Relaxed structures: Pm-3m K3AuO(110) on Pm-3m BaSnO3(110)

2 cells of K3AuO(110) on 3 of BaSnO3(110), with [1-10] along [1-11]; the film is strained by −2.6% and −2.6% in the plane and +2.1% along its normal. The learned potential PET-MAD placed the film on the substrate, for up to three pairs of terminations. DFT then relaxed up to 6 Å on each side of the interface, with the rest of the substrate held and the rest of the film rigid, and the same atoms of each slab alone.

The interface (12 Au, 21 Ba, 36 K, 75 O and 21 Sn atoms), relaxed in r2SCAN+rVV10:
165
Lattice="4.1233 5.8312 0 -8.2465 5.8312 0 0 0 57.6" pbc="T T F"
O -6.184 4.471 7.119
O -2.061 4.47 7.119
O 2.063 4.471 7.119
Ba -4.122 5.684 8.127
Ba 0.001 5.684 8.127
Ba -4.122 11.515 8.127
O 0.001 2.621 8.271
O -4.122 8.452 8.271
O 0.001 8.452 8.271
Sn -2.06 2.974 8.368
Sn 2.063 2.974 8.368
Sn -2.06 8.805 8.368
O -6.185 7.136 9.567
O -2.061 7.136 9.567
O 2.062 7.136 9.567
O -2.065 4.23 9.939
O 2.058 4.23 9.939
O -2.065 10.061 9.939
O -0.001 0.017 11.198
Ba -0.002 2.889 11.249
Sn -6.185 5.826 11.202
O -4.124 5.848 11.198
Sn -2.062 5.826 11.202
O -0.001 5.848 11.198
Sn 2.061 5.826 11.202
Ba -4.126 8.72 11.249
Ba -0.003 8.72 11.249
O -2.062 1.458 12.671
O -6.185 4.373 12.671
O -2.062 4.373 12.671
O 2.062 4.373 12.671
O -6.185 7.289 12.671
O -2.062 7.289 12.671
Ba 0 0 14.129
O -4.123 2.916 14.129
Sn -2.062 2.916 14.129
O 0 2.916 14.129
Sn 2.062 2.916 14.129
Ba -4.123 5.831 14.129
Ba 0 5.831 14.129
O -4.123 8.747 14.129
Sn -2.062 8.747 14.129
O -2.062 1.458 15.587
O -6.185 4.373 15.587
O -2.062 4.373 15.587
O 2.062 4.373 15.587
O -6.185 7.289 15.587
O -2.062 7.289 15.587
O 0 0 17.045
Ba -4.123 2.916 17.045
Ba 0 2.916 17.045
Sn -6.185 5.831 17.045
O -4.123 5.831 17.045
Sn -2.062 5.831 17.045
O 0 5.831 17.045
Sn 2.062 5.831 17.045
Ba -4.123 8.747 17.045
O -2.062 1.458 18.503
O -6.185 4.373 18.503
O -2.062 4.373 18.503
O 2.062 4.373 18.503
O -6.185 7.289 18.503
O -2.062 7.289 18.503
Ba 0 0 19.96
O -4.123 2.916 19.96
Sn -2.062 2.916 19.96
O 0 2.916 19.96
Sn 2.062 2.916 19.96
Ba -4.123 5.831 19.96
Ba 0 5.831 19.96
O -4.123 8.747 19.96
Sn -2.062 8.747 19.96
O -2.062 1.458 21.418
O -6.185 4.373 21.418
O -2.062 4.373 21.418
O 2.062 4.373 21.418
O -6.185 7.289 21.418
O -2.062 7.289 21.418
O 0.004 0.017 22.912
Ba 0.007 2.895 22.857
Sn -6.176 5.83 22.878
O -4.122 5.827 22.897
Sn -2.062 5.824 22.887
O -0.004 5.82 22.915
Sn 2.056 5.819 22.88
Ba -4.122 8.71 22.856
Ba -0.01 8.71 22.855
O 2.093 4.249 24.19
O -2.1 4.271 24.237
O -2.059 10.11 24.233
O -6.153 7.193 24.467
O -2.074 7.196 24.464
O 2.045 7.175 24.469
Ba -4.084 11.613 25.744
O 0.014 2.682 25.831
Sn -2.07 2.953 25.77
Sn 2.076 3.014 25.798
Ba -4.102 5.741 25.843
Sn -2.081 8.831 25.798
Ba -0.022 5.695 25.917
O -4.121 8.474 25.921
O -0.025 8.434 25.962
O 2.097 4.595 26.982
O -2.097 4.384 27.11
O -6.159 4.518 27.091
K -0.301 8.843 28.74
K -4.634 10.927 29.063
K -1.059 3.376 29.521
K -5.34 6.067 29.821
O 0.59 1.326 30.216
O -3.437 4.39 30.486
Au 0.823 6.097 30.534
Au -3.2 8.717 30.746
K 1.752 2.968 31.948
K -2.221 5.892 32.052
K 3.864 6.001 32.322
K -0.176 8.847 32.368
O 2.755 4.341 34.043
K 0.706 5.79 33.968
K -3.434 8.698 34.026
O -1.336 7.264 34.139
Au -5.486 5.837 34.233
Au -1.311 2.91 34.261
K 1.742 2.892 35.95
K -2.381 5.808 35.95
K 3.804 5.808 35.95
K -0.319 8.724 35.95
O 0.712 1.435 37.822
K -1.35 2.892 37.822
O -3.412 4.35 37.822
K -5.473 5.808 37.822
Au 0.712 5.808 37.822
Au -3.412 8.724 37.822
K 1.742 2.892 39.695
K -2.381 5.808 39.695
K 3.804 5.808 39.695
K -0.319 8.724 39.695
Au -1.35 2.892 41.567
O 2.773 4.35 41.567
Au -5.473 5.808 41.567
K 0.712 5.808 41.567
O -1.35 7.266 41.567
K -3.412 8.724 41.567
K 1.742 2.892 43.44
K -2.381 5.808 43.44
K 3.804 5.808 43.44
K -0.319 8.724 43.44
O 0.712 1.435 45.313
K -1.35 2.892 45.313
O -3.412 4.35 45.313
K -5.473 5.808 45.313
Au 0.712 5.808 45.313
Au -3.412 8.724 45.313
K 1.846 3.041 46.992
K -2.277 5.956 46.992
K 3.849 5.876 47.307
K -0.275 8.791 47.307
Au -1.226 3.083 48.763
Au -5.349 5.999 48.763
O 2.711 4.258 49.108
O -1.412 7.174 49.108
K 0.957 6.151 49.259
K -3.166 9.067 49.259
K 1.549 2.623 50.469
K -2.574 5.539 50.469

The strained slab of Pm-3m K3AuO(110) alone (12 Au, 36 K and 12 O atoms), relaxed in r2SCAN+rVV10:
60
Lattice="4.1233 5.8312 0 -8.2465 5.8312 0 0 0 34.56" pbc="T T F"
K 3.603 5.518 6.553
K -0.521 8.432 6.553
K -1.088 3.254 7.689
K -5.211 6.169 7.687
O 0.647 1.334 7.86
O -3.477 4.249 7.86
Au 0.862 6.014 8.25
Au -3.261 8.93 8.249
K 1.804 2.97 9.641
K -2.321 5.883 9.643
K -0.191 0.147 9.984
K -4.316 3.063 9.984
O 2.775 4.339 11.628
O -1.348 7.254 11.628
Au -1.303 2.948 11.717
K 0.724 5.811 11.703
Au -5.425 5.863 11.717
K -3.399 8.726 11.703
K 1.754 2.892 13.519
K -2.369 5.807 13.519
K 3.816 5.807 13.519
K -0.307 8.723 13.519
O 0.724 1.434 15.392
K -1.338 2.892 15.392
O -3.4 4.349 15.392
K -5.461 5.807 15.392
Au 0.724 5.807 15.392
Au -3.4 8.723 15.392
K 1.754 2.892 17.264
K -2.369 5.807 17.264
K 3.816 5.807 17.264
K -0.307 8.723 17.264
Au -1.338 2.892 19.137
O 2.785 4.349 19.137
Au -5.461 5.807 19.137
K 0.724 5.807 19.137
O -1.338 7.265 19.137
K -3.4 8.723 19.137
K 1.754 2.892 21.01
K -2.369 5.807 21.01
K 3.816 5.807 21.01
K -0.307 8.723 21.01
O 0.724 1.434 22.882
K -1.338 2.892 22.882
O -3.4 4.349 22.882
K -5.461 5.807 22.882
Au 0.724 5.807 22.882
Au -3.4 8.723 22.882
K 1.858 3.04 24.562
K -2.265 5.955 24.562
K 3.861 5.875 24.876
K -0.263 8.79 24.876
Au -1.214 3.083 26.332
Au -5.337 5.998 26.332
O 2.723 4.258 26.677
O -1.4 7.173 26.677
K 0.969 6.151 26.829
K -3.154 9.066 26.829
K 1.561 2.622 28.038
K -2.562 5.538 28.038
